Relaxed surfaces of NbGaZr (P63/mmc)

Miller indices refer to the conventional cell with roughly a = 4.8 Å, c = 5.5 Å. A slab's termination, or an adsorbate's site, needn't be the most stable one. Unless it was free, the lattice is the bulk crystal's, which may come from another functional.

A (10-12) slab (10 Ga, 10 Nb and 10 Zr atoms), relaxed in r2SCAN:
30
Lattice="4.7738 0 0 0 9.9687 0 0 0 25.0073" pbc="T T F"
Zr 2.387 1.354 7.549
Ga 0 6.174 7.461
Nb 2.387 8.198 8
Ga 0 0.006 8.108
Nb 0 3.263 8.061
Zr 2.387 5.094 8.24
Ga 2.387 2.8 9.838
Zr 0 7.736 9.779
Nb 2.387 9.667 10.098
Nb 0 4.658 10.211
Zr 0 1.593 10.571
Ga 2.387 6.563 10.57
Ga 0 9.292 12.101
Zr 2.387 4.303 12.165
Nb 2.387 1.237 12.504
Nb 0 6.221 12.504
Zr 2.387 8.139 12.843
Ga 0 3.15 12.906
Zr 0 0.881 14.437
Ga 2.387 5.88 14.438
Nb 0 7.785 14.796
Nb 2.387 2.775 14.909
Zr 0 4.707 15.228
Ga 2.387 9.642 15.169
Zr 2.387 7.348 16.768
Ga 0 2.467 16.899
Nb 0 9.18 16.946
Nb 2.387 4.244 17.008
Zr 2.387 1.119 17.458
Ga 0 6.268 17.546

A (11-20) slab (10 Ga, 10 Nb and 10 Zr atoms), relaxed in r2SCAN:
30
Lattice="5.5685 0 0 0 8.2684 0 0 0 24.5475" pbc="T T F"
Ga 1.392 1.553 7.36
Ga 4.176 6.715 7.36
Zr 4.176 1.287 7.526
Zr 1.392 6.981 7.526
Nb 0 4.134 7.654
Nb 2.784 4.134 7.654
Nb 0 0 9.849
Nb 2.784 0 9.849
Zr 1.392 2.726 9.901
Ga 4.176 2.752 9.872
Ga 1.392 5.516 9.872
Zr 4.176 5.542 9.901
Ga 1.392 1.356 12.274
Zr 4.176 1.391 12.274
Nb 0 4.134 12.274
Nb 2.784 4.134 12.274
Zr 1.392 6.877 12.274
Ga 4.176 6.912 12.274
Zr 1.392 2.726 14.647
Zr 4.176 5.542 14.647
Nb 0 0 14.698
Nb 2.784 0 14.698
Ga 4.176 2.752 14.676
Ga 1.392 5.516 14.676
Nb 0 4.134 16.894
Nb 2.784 4.134 16.894
Zr 4.176 1.287 17.022
Zr 1.392 6.981 17.022
Ga 1.392 1.553 17.188
Ga 4.176 6.715 17.188

A (31-40) slab (18 Ga, 18 Nb and 18 Zr atoms), relaxed in r2SCAN:
54
Lattice="5.5685 0 0 0 17.212 0 0 0 24.9374" pbc="T T F"
Ga 1.392 14.458 7.659
Zr 4.176 14.468 7.659
Nb 3.027 4.587 8.077
Nb 5.326 4.587 8.077
Ga 4.176 11.73 8.271
Zr 1.392 11.86 8.362
Ga 1.392 2.161 8.463
Zr 4.176 1.853 8.65
Ga 1.392 6.835 9.191
Nb 0.039 9.343 9.183
Nb 2.745 9.343 9.183
Zr 1.392 16.658 9.258
Ga 4.176 16.472 9.479
Zr 4.176 6.706 9.885
Nb 2.79 13.9 10.166
Nb 5.562 13.9 10.166
Zr 1.392 4.164 10.409
Ga 4.176 3.952 10.557
Ga 1.392 11.183 11.029
Zr 4.176 11.25 11.016
Nb 2.793 1.342 11.227
Nb 5.56 1.342 11.227
Zr 1.392 8.453 11.673
Ga 4.176 8.625 11.865
Ga 1.392 15.908 11.962
Zr 4.176 15.873 12.122
Nb 0 5.958 12.469
Nb 2.784 5.958 12.469
Zr 1.392 13.255 12.816
Ga 4.176 13.22 12.975
Ga 1.392 3.291 13.073
Zr 4.176 3.463 13.265
Nb 0.009 10.574 13.71
Nb 2.775 10.574 13.71
Zr 1.392 0.666 13.921
Ga 4.176 0.733 13.909
Ga 1.392 7.964 14.38
Zr 4.176 7.752 14.529
Nb 0.006 15.228 14.772
Nb 2.778 15.228 14.772
Zr 1.392 5.21 15.052
Ga 1.392 12.656 15.458
Ga 4.176 5.081 15.746
Zr 4.176 12.47 15.68
Nb 2.823 2.573 15.754
Nb 5.529 2.573 15.754
Zr 1.392 10.063 16.287
Ga 4.176 9.755 16.474
Zr 4.176 0.056 16.576
Ga 1.392 0.186 16.667
Nb 0.243 7.329 16.861
Nb 2.542 7.329 16.861
Zr 1.392 14.66 17.278
Ga 4.176 14.67 17.278

A (21-32) slab (16 Ga, 16 Nb and 16 Zr atoms), relaxed in r2SCAN:
48
Lattice="7.3347 0 0 -1.1207 10.9958 0 0 0 24.9928" pbc="T T F"
Zr 5.603 3.991 7.717
Ga 5.165 9.282 7.699
Nb 2.863 2.432 7.887
Nb 2.496 7.926 7.921
Zr 0.503 0.655 7.954
Ga 0.101 6.154 8.027
Ga 3.045 5.143 8.216
Zr 3.009 10.752 8.71
Nb 0.411 8.975 9.028
Nb 0.938 3.468 9.088
Zr 4.934 7.026 9.268
Ga 5.79 1.871 9.392
Ga 2.093 0.916 10.216
Zr 1.598 6.408 10.337
Nb 6.289 4.691 10.409
Nb 5.685 10.269 10.395
Zr 3.657 3.295 10.531
Ga 3.093 8.706 10.619
Ga -0.678 7.623 11.456
Nb 4.657 0.459 11.731
Zr -0.038 2.066 11.682
Nb 4.044 5.983 11.922
Ga 1.539 4.316 12.092
Zr 0.919 9.817 12.051
Ga 5.108 3.327 12.901
Zr 4.607 8.821 12.942
Nb 2.602 1.66 13.071
Zr 6.685 5.577 13.311
Nb 1.99 7.184 13.262
Ga 7.325 0.02 13.536
Ga 2.434 9.932 14.374
Zr 2.99 4.347 14.462
Nb 0.358 2.951 14.583
Nb -0.158 8.369 14.598
Zr 5.049 1.235 14.656
Ga 4.554 6.727 14.777
Ga 0.857 5.771 15.601
Zr 1.713 0.617 15.725
Nb 5.709 4.175 15.904
Nb 5.115 9.664 15.965
Zr 2.517 7.886 16.283
Ga 3.602 2.5 16.777
Ga 6.546 1.489 16.966
Zr 6.144 6.988 17.039
Nb 3.784 5.21 17.106
Nb 3.031 10.712 17.072
Zr 1.044 3.651 17.276
Ga 0.361 9.356 17.294

A (21-30) slab (28 Ga, 28 Nb and 28 Zr atoms), relaxed in r2SCAN:
84
Lattice="5.5685 0 0 0 25.2603 0 0 0 25.938" pbc="T T F"
Nb 3.031 25.093 7.759
Nb 5.322 25.093 7.759
Ga 1.392 22.67 7.972
Ga 4.176 19.395 8.13
Zr 4.176 22.26 8.122
Ga 1.392 9.779 8.166
Zr 4.176 9.795 8.168
Ga 4.176 7.005 8.534
Zr 1.392 19.952 8.549
Zr 1.392 7.128 8.647
Ga 1.392 2.015 9.102
Nb 0.044 4.537 9.247
Nb 2.74 4.537 9.247
Nb 2.828 17.158 9.154
Nb 5.524 17.158 9.154
Ga 1.392 14.635 9.313
Zr 4.176 14.367 9.552
Zr 4.176 1.812 9.72
Zr 1.392 11.845 9.938
Ga 4.176 11.68 10.133
Zr 1.392 24.531 10.084
Ga 4.176 24.293 10.172
Nb 2.791 9.012 10.612
Nb 5.561 9.012 10.612
Nb 0.018 21.688 10.613
Nb 2.767 21.688 10.613
Zr 4.176 19.041 11.037
Ga 1.392 18.96 11.087
Ga 1.392 6.232 11.247
Zr 4.176 6.314 11.232
Zr 1.392 16.226 11.59
Ga 4.176 16.263 11.587
Zr 1.392 3.468 11.691
Ga 4.176 3.623 11.766
Nb 2.799 13.532 12.068
Nb 5.554 13.532 12.068
Nb 2.793 0.877 12.273
Nb 5.56 0.877 12.273
Ga 1.392 10.851 12.57
Zr 4.176 10.809 12.722
Ga 1.392 23.487 12.687
Zr 4.176 23.438 12.764
Zr 1.392 8.136 13.216
Zr 1.392 20.768 13.174
Ga 4.176 20.719 13.251
Ga 4.176 8.094 13.368
Nb 0.009 18.069 13.665
Nb 2.776 18.069 13.665
Nb 0.014 5.413 13.87
Nb 2.77 5.413 13.87
Ga 1.392 15.322 14.172
Zr 4.176 15.477 14.248
Zr 4.176 2.719 14.348
Ga 1.392 2.682 14.351
Zr 1.392 12.631 14.706
Ga 4.176 12.713 14.691
Zr 1.392 25.164 14.901
Ga 4.176 25.246 14.851
Nb 0.007 9.934 15.327
Nb 2.777 9.934 15.327
Nb 2.802 22.517 15.325
Nb 5.551 22.517 15.325
Ga 1.392 7.265 15.805
Ga 1.392 19.912 15.766
Zr 4.176 19.674 15.854
Zr 4.176 7.1 16
Zr 1.392 17.133 16.218
Zr 1.392 4.578 16.387
Ga 4.176 4.31 16.625
Nb 2.829 14.409 16.691
Nb 5.524 14.409 16.691
Nb 0.044 1.788 16.784
Nb 2.74 1.788 16.784
Ga 4.176 16.93 16.836
Zr 4.176 11.817 17.291
Ga 1.392 11.94 17.404
Zr 4.176 24.253 17.389
Zr 1.392 9.15 17.77
Ga 4.176 9.167 17.772
Zr 1.392 21.946 17.816
Ga 1.392 24.81 17.809
Ga 4.176 21.535 17.966
Nb 0.247 19.113 18.179
Nb 2.538 19.113 18.179

A (21-31) slab (28 Ga, 28 Nb and 28 Zr atoms), relaxed in r2SCAN:
84
Lattice="9.9687 0 0 0.6369 14.6555 0 0 0 25.5313" pbc="T T F"
Nb 0.754 14.382 7.716
Zr 7.233 6.973 7.831
Zr 7.513 14.341 7.831
Ga 4.84 5.644 8.224
Ga 5.08 12.996 8.192
Nb 2.16 12.512 8.333
Ga 9.21 12.173 8.394
Ga 8.869 4.828 8.504
Nb 1.962 5.02 8.493
Zr 6.544 3.39 8.833
Zr 6.8 10.742 8.825
Nb 3.375 3.148 8.962
Zr 0.362 2.533 9.144
Nb 3.759 10.388 9.062
Zr 0.711 9.841 9.156
Ga 2.629 7.772 9.264
Ga 2.216 0.437 9.36
Nb 5.06 0.844 9.734
Ga 8.025 1.194 9.732
Nb 5.398 8.153 9.73
Ga 8.321 8.563 9.713
Zr 10.192 6.504 10.248
Zr 10.355 13.742 10.436
Nb 6.917 5.949 10.461
Nb 7.203 13.256 10.499
Zr 4.076 12.914 10.741
Zr 3.768 5.617 10.773
Nb 8.444 3.753 11.245
Ga 1.462 4.115 11.167
Nb 8.748 11.085 11.218
Ga 1.778 11.415 11.154
Ga 5.332 3.361 11.332
Ga 5.642 10.669 11.334
Zr 3.007 1.84 11.77
Zr 3.308 9.15 11.754
Nb 9.951 1.662 12.011
Nb 10.245 8.964 11.986
Zr 6.912 1.221 12.207
Zr 7.208 8.512 12.218
Ga 8.825 6.302 12.721
Ga 5.283 14.419 12.671
Nb 1.874 6.699 12.766
Ga 4.892 7.096 12.81
Nb 2.192 14.027 12.766
Ga 9.07 13.635 12.86
Zr 6.509 4.886 13.313
Zr 6.804 12.178 13.324
Nb 3.471 4.435 13.545
Nb 3.765 11.736 13.52
Zr 0.439 4.248 13.778
Zr 0.74 11.558 13.761
Ga 8.074 2.73 14.197
Ga 8.384 10.038 14.199
Nb 4.968 2.314 14.314
Nb 5.272 9.645 14.286
Ga 1.97 1.983 14.377
Ga 2.286 9.284 14.364
Zr 9.64 0.485 14.79
Zr 9.948 7.782 14.758
Nb 6.513 0.142 15.033
Nb 6.799 7.45 15.07
Zr 3.998 14.312 15.095
Zr 3.524 6.894 15.284
Ga 5.396 4.836 15.819
Nb 8.318 5.246 15.802
Ga 5.692 12.205 15.8
Nb 8.656 12.554 15.797
Ga 1.532 12.962 16.172
Ga 1.118 5.626 16.267
Zr 3.036 3.558 16.376
Zr 3.386 10.866 16.387
Nb 9.958 3.01 16.47
Nb 10.341 10.251 16.57
Zr 6.916 2.657 16.707
Zr 7.173 10.009 16.698
Nb 1.785 8.379 17.039
Ga 4.848 8.57 17.027
Ga 4.507 1.225 17.137
Nb 1.587 0.886 17.199
Ga 8.636 0.403 17.339
Ga 8.876 7.754 17.307
Zr 6.484 6.425 17.7
Zr 6.841 13.713 17.701
Nb 3.63 13.672 17.815

A (22-41) slab (36 Ga, 36 Nb and 36 Zr atoms), relaxed in r2SCAN:
108
Lattice="12.117 0 0 -5.6422 15.5445 0 0 0 25.5025" pbc="T T F"
Nb 0.317 0.069 7.806
Zr 0.269 2.966 7.809
Ga -0.7 5.533 7.871
Zr -2.536 10.837 7.935
Ga -3.523 13.403 7.865
Nb 2.514 0.892 8.16
Ga 0.173 11.54 8.208
Ga 2.91 3.761 8.298
Nb -0.031 8.703 8.252
Zr 1.894 6.421 8.412
Zr -0.848 14.142 8.452
Nb 2.209 9.544 8.747
Nb 5.121 1.865 8.867
Ga 4.425 7.64 8.851
Ga 1.618 15.435 8.871
Zr 5.388 4.967 9.024
Zr 2.582 12.803 9.013
Ga 5.315 13.379 9.234
Nb 7.569 2.786 9.301
Ga 8.084 5.643 9.306
Nb 4.777 10.5 9.334
Zr 9.953 0.506 9.462
Zr 7.092 8.325 9.465
Nb 10.228 3.694 9.788
Nb 7.42 11.41 9.8
Zr -1.568 6.857 10.057
Ga 0.312 1.596 10.175
Ga -2.548 9.399 10.196
Zr -4.38 14.534 10.23
Nb 0.628 4.589 10.413
Nb -2.193 12.356 10.404
Ga 1.008 7.679 10.712
Zr 0.044 10.3 10.735
Ga -1.795 15.465 10.68
Zr 2.899 2.512 10.784
Nb 3.212 5.548 10.985
Nb 0.457 13.336 10.991
Ga 5.462 3.447 11.323
Zr 3.576 8.587 11.335
Ga 2.629 11.222 11.288
Zr 6.398 0.826 11.36
Nb 5.806 6.5 11.546
Nb 3.001 14.285 11.56
Ga 8.987 1.772 11.768
Zr 8.026 4.384 11.831
Ga 6.15 9.557 11.775
Zr 5.196 12.178 11.81
Nb 8.358 7.447 12.069
Nb 5.541 15.217 12.157
Ga -1.534 5.337 12.379
Zr -0.612 2.733 12.486
Zr -3.435 10.491 12.521
Ga -4.358 13.048 12.481
Nb -1.212 8.356 12.724
Nb 1.629 0.591 12.778
Zr 1.029 6.214 13.016
Ga -0.868 11.443 13.021
Zr -1.791 14.001 12.982
Ga 1.95 3.61 13.123
Nb 1.35 9.275 13.345
Nb 4.175 1.501 13.434
Zr 4.507 4.563 13.671
Ga 3.546 7.176 13.735
Zr 1.695 12.313 13.692
Ga 0.742 14.934 13.728
Nb 3.891 10.207 13.943
Nb 6.727 2.447 13.957
Zr 6.136 8.121 14.142
Zr 8.957 0.361 14.167
Ga 7.072 5.5 14.179
Ga 4.262 13.27 14.215
Nb 9.321 3.4 14.518
Nb 6.434 11.155 14.512
Zr 9.635 6.435 14.718
Ga 11.526 1.269 14.791
Ga 8.686 9.027 14.822
Zr 6.847 14.192 14.767
Nb -0.211 4.359 15.09
Nb -3.033 12.136 15.098
Ga 0.104 7.352 15.327
Zr -0.846 9.958 15.272
Ga -2.678 15.092 15.307
Zr 1.984 2.091 15.446
Nb 2.306 5.253 15.714
Nb -0.528 13.082 15.703
Zr 5.442 0.622 16.037
Zr 2.58 8.441 16.041
Ga 4.449 3.304 16.196
Nb 4.965 6.161 16.201
Nb 2.115 13.992 16.168
Ga 1.576 11.113 16.268
Zr 7.146 3.98 16.478
Zr 4.309 11.689 16.49
Nb 7.413 7.082 16.635
Ga 5.273 9.056 16.631
Ga 8.109 1.307 16.652
Nb 4.682 14.947 16.755
Zr 10.639 2.527 17.091
Zr 7.739 10.35 17.05
Ga 9.624 5.186 17.205
Nb 0.447 0.245 17.25
Nb -2.097 8.055 17.343
Ga 6.718 12.952 17.295
Ga 1.117 3.414 17.631
Ga -1.703 11.089 17.638
Zr -2.69 13.655 17.567
Zr 0.148 5.981 17.693
Nb 0.099 8.878 17.696

A (21-30) slab (14 Ga, 14 Nb and 14 Zr atoms), relaxed in r2SCAN with the first 14 atoms held:
42
Lattice="5.5685 0 0 0 12.6302 0 0 0 25.4172" pbc="T T F"
Ga 1.392 6.315 11.146
Zr 4.176 6.315 11.146
Zr 1.392 3.609 11.667
Ga 4.176 3.609 11.667
Nb 0 0.902 12.188
Nb 2.784 0.902 12.188
Ga 1.392 10.826 12.709
Zr 4.176 10.826 12.709
Zr 1.392 8.119 13.229
Ga 4.176 8.119 13.229
Nb 0 5.413 13.75
Nb 2.784 5.413 13.75
Ga 1.392 2.706 14.271
Zr 4.176 2.706 14.271
Nb 3.031 12.46 7.725
Nb 5.321 12.46 7.725
Ga 1.392 10.001 7.952
Zr 4.176 9.678 8.105
Ga 4.176 6.867 8.352
Zr 1.392 7.281 8.584
Ga 1.392 1.996 9.156
Nb 0.046 4.554 9.176
Nb 2.738 4.554 9.176
Zr 4.176 1.81 9.651
Ga 4.176 11.671 10.141
Zr 1.392 11.845 10.058
Nb 0.008 9.017 10.623
Nb 2.776 9.017 10.623
Zr 1.392 12.623 14.776
Ga 4.176 12.62 14.785
Nb 0.004 9.914 15.333
Nb 2.78 9.914 15.333
Ga 1.392 7.245 15.798
Zr 4.176 7.089 15.891
Zr 1.392 4.548 16.297
Ga 4.176 4.316 16.551
Nb 2.798 1.784 16.729
Nb 5.555 1.784 16.729
Zr 4.176 11.772 17.373
Ga 1.392 11.918 17.486
Ga 4.176 9.105 17.743
Zr 1.392 9.125 17.774

A (21-31) slab (14 Ga, 14 Nb and 14 Zr atoms), relaxed in r2SCAN with the first 18 atoms held:
42
Lattice="7.3347 0 0 -0.4328 9.9593 0 0 0 25.0298" pbc="T T F"
Zr 2.178 6.275 10.509
Nb 2.674 3.23 10.634
Zr 3.171 0.185 10.76
Ga 4.291 7.923 11.261
Nb 4.788 4.878 11.387
Ga 5.285 1.833 11.512
Zr 6.405 9.572 12.013
Nb 6.902 6.527 12.139
Zr 0.064 3.482 12.264
Ga 1.617 1.261 12.766
Nb 1.681 8.176 12.891
Ga 2.178 5.131 13.016
Zr 3.731 2.91 13.518
Nb 3.795 9.824 13.643
Zr 4.291 6.779 13.769
Ga 5.845 4.559 14.27
Nb 6.342 1.514 14.395
Ga 6.405 8.428 14.521
Zr 0.351 9.666 7.657
Nb 1.309 6.857 7.818
Zr 1.596 3.439 7.957
Ga 3.17 1.186 8.154
Ga 3.66 5.284 8.389
Nb 3.078 8.301 8.375
Zr 5.214 2.994 8.96
Zr 5.874 6.874 9.171
Nb 5.209 9.852 9.208
Ga 0.001 4.621 9.795
Nb 0.518 1.599 9.851
Ga 0.605 8.48 10.066
Zr 0.683 6.234 14.928
Nb 1.103 3.103 15.234
Zr 1.281 9.92 15.29
Nb 3.292 4.827 15.845
Ga 2.841 7.705 16.023
Ga 3.556 1.902 16.119
Zr 4.818 9.619 16.5
Nb 5.465 6.575 16.646
Zr 5.793 3.327 16.774
Ga 0.141 1.18 17.142
Nb -0.026 7.979 17.155
Ga 0.6 5.051 17.3

A (31-41) slab (20 Ga, 20 Nb and 20 Zr atoms), relaxed in r2SCAN with the first 21 atoms held:
60
Lattice="7.3347 0 0 -3.5398 13.3416 0 0 0 26.137" pbc="T T F"
Zr -1.49 7.326 11.337
Nb 0.128 12.061 11.431
Zr 5.285 3.453 11.524
Ga 0.624 9.049 11.899
Nb 5.781 0.442 11.992
Ga 0.064 5.176 12.086
Zr 2.738 10.772 12.46
Nb 0.56 2.165 12.554
Zr 2.178 6.899 12.647
Ga -2.483 12.495 13.022
Nb 2.674 3.888 13.115
Ga 4.291 8.622 13.209
Zr 3.171 0.876 13.583
Nb 4.788 5.611 13.677
Zr -0.929 10.345 13.77
Ga 5.285 2.599 14.145
Nb -0.433 7.334 14.238
Ga 1.184 12.068 14.332
Zr 0.064 4.322 14.706
Nb 1.681 9.057 14.8
Zr 6.838 0.449 14.893
Nb 0.284 0.262 7.693
Ga 1.457 4.583 7.808
Nb 2.089 1.653 8.091
Zr 3.516 6.522 8.21
Zr 4.315 10.239 8.17
Ga -0.99 12.162 8.508
Ga -1.45 8.014 8.599
Nb 4.179 3.569 8.759
Zr 4.824 0.441 9.124
Ga -0.521 2.394 9.24
Nb -1.082 5.246 9.156
Zr 0.568 9.904 9.224
Nb 0.979 6.822 9.758
Ga 2.707 11.587 9.871
Nb 3.199 8.609 10.258
Zr 0.961 0.092 10.449
Zr 1.646 3.862 10.355
Ga 3.734 5.62 10.777
Nb -1.962 10.356 10.856
Ga 3.197 1.693 10.955
Ga 2.139 6.096 15.255
Nb 3.732 10.741 15.36
Ga 1.616 2.169 15.467
Zr 3.76 3.923 15.876
Zr 4.366 7.662 15.9
Nb -1.4 12.524 15.914
Ga -0.933 9.538 16.365
Nb 4.302 0.939 16.479
Ga -1.409 5.495 16.827
Nb 6.381 2.593 17.018
Zr 1.149 11.252 16.987
Zr 0.594 7.402 17.155
Nb 1.255 4.407 17.606
Ga 2.74 9.097 17.586
Ga 3.091 13.186 17.679
Nb 3.076 5.894 17.906
Zr 1.724 1.127 17.98
Zr -2.562 10.993 17.993
Ga 3.7 3.075 18.404

A (31-40) slab (36 Ga, 36 Nb and 36 Zr atoms), relaxed in r2SCAN with the first 40 atoms held:
108
Lattice="5.5685 0 0 0 34.424 0 0 0 25.3196" pbc="T T F"
Nb 0 13.902 10.94
Nb 2.784 13.902 10.94
Nb 0 31.114 10.94
Nb 2.784 31.114 10.94
Zr 1.392 3.972 11.322
Ga 4.176 3.972 11.322
Zr 1.392 21.184 11.322
Ga 4.176 21.184 11.322
Ga 1.392 11.254 11.704
Zr 4.176 11.254 11.704
Ga 1.392 28.466 11.704
Zr 4.176 28.466 11.704
Nb 0 1.324 12.086
Nb 2.784 1.324 12.086
Nb 0 18.536 12.086
Nb 2.784 18.536 12.086
Zr 1.392 8.606 12.469
Ga 4.176 8.606 12.469
Zr 1.392 25.818 12.469
Ga 4.176 25.818 12.469
Ga 1.392 15.888 12.851
Zr 4.176 15.888 12.851
Ga 1.392 33.1 12.851
Zr 4.176 33.1 12.851
Nb 0 5.958 13.233
Nb 2.784 5.958 13.233
Nb 0 23.17 13.233
Nb 2.784 23.17 13.233
Zr 1.392 13.24 13.615
Ga 4.176 13.24 13.615
Zr 1.392 30.452 13.615
Ga 4.176 30.452 13.615
Ga 1.392 3.31 13.998
Zr 4.176 3.31 13.998
Ga 1.392 20.522 13.998
Zr 4.176 20.522 13.998
Nb 0 10.592 14.38
Nb 2.784 10.592 14.38
Nb 0 27.804 14.38
Nb 2.784 27.804 14.38
Nb 3.031 34.299 7.736
Nb 5.322 34.299 7.736
Ga 4.176 7.173 7.929
Zr 1.392 7.409 7.928
Zr 1.392 24.587 7.917
Ga 4.176 24.409 7.963
Ga 1.392 31.86 8.209
Zr 4.176 14.454 8.442
Zr 4.176 31.557 8.381
Ga 1.392 14.518 8.486
Nb 0.08 4.78 8.726
Nb 2.704 4.78 8.726
Nb 0.072 21.959 8.761
Nb 2.712 21.959 8.761
Ga 1.392 2.185 8.916
Ga 4.176 28.788 8.906
Ga 4.176 11.708 8.961
Zr 1.392 11.868 9.02
Zr 1.392 29.182 9.036
Ga 1.392 19.427 9.103
Zr 4.176 2.033 9.455
Zr 4.176 19.179 9.479
Nb 0.041 9.275 9.824
Nb 2.743 9.275 9.824
Nb 0.041 26.47 9.818
Nb 2.743 26.47 9.818
Zr 1.392 16.72 10.119
Zr 1.392 33.907 10.114
Ga 4.176 16.539 10.207
Ga 4.176 33.742 10.215
Ga 1.392 6.637 10.557
Zr 4.176 6.64 10.592
Ga 1.392 23.848 10.555
Zr 4.176 23.844 10.616
Zr 1.392 0.65 14.704
Zr 1.392 17.854 14.727
Ga 4.176 0.646 14.764
Ga 4.176 17.857 14.762
Ga 1.392 7.955 15.113
Ga 1.392 25.176 15.105
Zr 4.176 7.774 15.2
Zr 4.176 25.011 15.205
Nb 2.826 15.219 15.495
Nb 5.527 15.219 15.495
Nb 2.825 32.448 15.502
Nb 5.527 32.448 15.502
Zr 1.392 5.315 15.841
Zr 1.392 22.461 15.865
Ga 4.176 5.067 16.217
Zr 4.176 12.626 16.3
Zr 4.176 29.736 16.284
Ga 1.392 12.786 16.359
Ga 4.176 22.309 16.403
Ga 1.392 30.13 16.414
Nb 2.856 2.535 16.559
Nb 5.496 2.535 16.559
Nb 2.865 19.714 16.593
Nb 5.488 19.714 16.593
Ga 4.176 9.976 16.834
Zr 1.392 10.04 16.878
Zr 1.392 27.361 16.939
Ga 4.176 27.058 17.111
Ga 1.392 0.085 17.356
Zr 4.176 17.085 17.392
Ga 1.392 17.321 17.39
Zr 4.176 34.331 17.402
Nb 0.247 24.619 17.583
Nb 2.537 24.619 17.583

A (22-41) slab (18 Ga, 18 Nb and 18 Zr atoms), relaxed in r2SCAN with the first 21 atoms held:
54
Lattice="8.2684 0 0 4.1342 11.39 0 0 0 25.2107" pbc="T T F"
Ga 1.378 3.583 10.709
Zr 6.89 3.583 10.709
Nb 4.134 4.945 11.001
Ga 6.89 6.306 11.293
Zr 9.646 6.306 11.293
Nb 4.134 7.667 11.584
Zr 6.89 9.028 11.876
Ga 9.646 9.028 11.876
Nb 4.134 10.39 12.168
Ga 2.756 0.361 12.459
Zr 5.512 0.361 12.459
Nb 8.268 1.722 12.751
Zr 2.756 3.083 13.043
Ga 5.512 3.083 13.043
Nb 8.268 4.444 13.335
Ga 2.756 5.806 13.626
Zr 5.512 5.806 13.626
Nb 8.268 7.167 13.918
Ga 5.512 8.528 14.21
Zr 11.025 8.528 14.21
Nb 8.268 9.889 14.502
Nb 8.27 0.257 7.792
Ga 2.679 1.242 7.843
Zr 5.47 1.278 7.852
Nb 8.254 2.578 8.121
Ga 5.706 4.045 8.235
Zr 2.898 4.018 8.458
Nb 8.233 5.466 8.83
Ga 2.546 6.789 8.793
Zr 5.38 6.757 9.015
Nb 8.209 8.082 9.27
Ga 5.676 9.522 9.353
Zr 11.11 9.504 9.516
Nb 8.271 10.798 9.812
Zr 1.378 0.839 10.216
Ga 6.872 0.836 10.155
Nb 4.153 2.176 10.391
Zr 5.524 11.272 14.752
Ga 11.002 11.264 14.784
Nb 4.091 1.301 15.076
Ga 1.396 2.627 15.318
Zr 6.954 2.591 15.384
Nb 4.077 3.925 15.7
Zr 9.525 5.347 15.95
Nb 4.116 6.761 16.142
Ga 6.644 5.305 16.172
Zr 7.013 8.052 16.471
Ga 9.818 8.058 16.666
Nb 4.099 9.515 16.769
Zr 9.505 10.852 17.078
Nb 8.19 0.532 17.227
Ga 6.677 10.765 17.255
Zr 2.719 2.157 17.587
Ga 5.438 2.198 17.611
